Relaxed surfaces of RuPt (R-3m)

Miller indices refer to the conventional cell with roughly a = 2.7 Å, c = 26.7 Å. A slab's termination, or an adsorbate's site, needn't be the most stable one. Unless it was free, the lattice is the bulk crystal's, which may come from another functional.

A (0001) slab (2 Pt and 2 Ru atoms), relaxed in RPBE:
4
Lattice="2.7509 0 0 -1.3755 2.3824 0 0 0 21.1211" pbc="T T F"
Pt 0 0 7.217
Ru 0 1.588 9.547
Ru 1.375 0.794 11.574
Pt 0 0 13.904

A (0001) slab with H added as an adsorbate (1 H, 8 Pt and 8 Ru atoms), relaxed in RPBE with the first 8 atoms held:
17
Lattice="5.5019 0 0 -2.7509 4.7648 0 0 0 21.1211" pbc="T T F"
Pt 0 0 5.967
Pt 2.751 0 5.967
Pt -1.375 2.382 5.967
Pt 1.375 2.382 5.967
Ru 0 1.588 8.297
Ru 2.751 1.588 8.297
Ru -1.375 3.971 8.297
Ru 1.375 3.971 8.297
Ru 1.362 0.786 10.308
Ru 4.14 0.786 10.308
Ru 0 3.177 10.307
Ru 2.751 3.192 10.308
Pt 0 0 12.649
Pt 2.751 0.03 12.709
Pt 1.402 2.367 12.709
Pt 4.1 2.367 12.709
H 0 3.177 13.604

A (0001) slab with H added as an adsorbate (1 H, 8 Pt and 8 Ru atoms), relaxed in RPBE with the first 8 atoms held:
17
Lattice="5.5019 0 0 -2.7509 4.7648 0 0 0 21.1211" pbc="T T F"
Pt 0 0 5.967
Pt 2.751 0 5.967
Pt -1.375 2.382 5.967
Pt 1.375 2.382 5.967
Ru 0 1.588 8.297
Ru 2.751 1.588 8.297
Ru -1.375 3.971 8.297
Ru 1.375 3.971 8.297
Ru 1.375 0.799 10.309
Ru 4.126 0.794 10.307
Ru 0.004 3.174 10.309
Ru 2.746 3.174 10.309
Pt 2.778 0.016 12.703
Pt 5.476 0.016 12.703
Pt 1.376 2.383 12.664
Pt 4.127 2.352 12.703
H -1.376 3.97 13.601

A (0001) slab with H added as an adsorbate (1 H, 8 Pt and 8 Ru atoms), relaxed in RPBE with the first 8 atoms held:
17
Lattice="5.5019 0 0 -2.7509 4.7648 0 0 0 21.1211" pbc="T T F"
Pt 0 0 5.967
Pt 2.751 0 5.967
Pt -1.375 2.382 5.967
Pt 1.375 2.382 5.967
Ru 0 1.588 8.297
Ru 2.751 1.588 8.297
Ru -1.375 3.971 8.297
Ru 1.375 3.971 8.297
Ru 1.404 0.811 10.319
Ru 4.098 0.811 10.319
Ru 2.751 3.143 10.319
Ru 0 3.177 10.309
Pt 0 0 12.734
Pt -1.375 2.383 12.658
Pt 1.375 2.383 12.658
Pt 0 4.764 12.658
H 0 0 14.303

A (0001) slab with CO added as an adsorbate (1 C, 1 O, 8 Pt and 8 Ru atoms), relaxed in RPBE with the first 8 atoms held:
18
Lattice="5.5019 0 0 -2.7509 4.7648 0 0 0 21.1211" pbc="T T F"
Pt 0 0 5.967
Pt 2.751 0 5.967
Pt -1.375 2.382 5.967
Pt 1.375 2.382 5.967
Ru 0 1.588 8.297
Ru 2.751 1.588 8.297
Ru -1.375 3.971 8.297
Ru 1.375 3.971 8.297
Ru 1.366 0.79 10.327
Ru 4.133 0.789 10.328
Ru -0.001 3.177 10.307
Ru 2.75 3.185 10.328
Pt -1.376 2.382 12.632
Pt 1.373 2.383 12.631
Pt -0.002 4.763 12.631
Pt 5.501 0 12.853
C 2.751 4.761 14.746
O 2.75 4.761 15.901

A (0001) slab with CO added as an adsorbate (1 C, 1 O, 8 Pt and 8 Ru atoms), relaxed in RPBE with the first 8 atoms held:
18
Lattice="5.5019 0 0 -2.7509 4.7648 0 0 0 21.1211" pbc="T T F"
Pt 0 0 5.967
Pt 2.751 0 5.967
Pt -1.375 2.382 5.967
Pt 1.375 2.382 5.967
Ru 0 1.588 8.297
Ru 2.751 1.588 8.297
Ru -1.375 3.971 8.297
Ru 1.375 3.971 8.297
Ru 1.347 0.779 10.311
Ru 4.154 0.779 10.311
Ru 0 3.177 10.305
Ru 2.751 3.21 10.311
Pt -0.001 0.001 12.616
Pt 2.75 0.03 12.737
Pt 1.399 2.369 12.737
Pt 4.101 2.369 12.738
C -0.002 3.177 14.096
O -0.003 3.177 15.286

A (0001) slab with CO added as an adsorbate (1 C, 1 O, 8 Pt and 8 Ru atoms), relaxed in RPBE with the first 8 atoms held:
18
Lattice="5.5019 0 0 -2.7509 4.7648 0 0 0 21.1211" pbc="T T F"
Pt 0 0 5.967
Pt 2.751 0 5.967
Pt -1.375 2.382 5.967
Pt 1.375 2.382 5.967
Ru 0 1.588 8.297
Ru 2.751 1.588 8.297
Ru -1.375 3.971 8.297
Ru 1.375 3.971 8.297
Ru 1.375 0.807 10.309
Ru 4.128 0.794 10.307
Ru 0.012 3.17 10.308
Ru 2.74 3.17 10.309
Pt 1.377 2.382 12.632
Pt 2.774 0.012 12.733
Pt 5.484 0.011 12.731
Pt 4.128 2.359 12.733
C -1.369 3.969 14.126
O -1.377 3.97 15.314
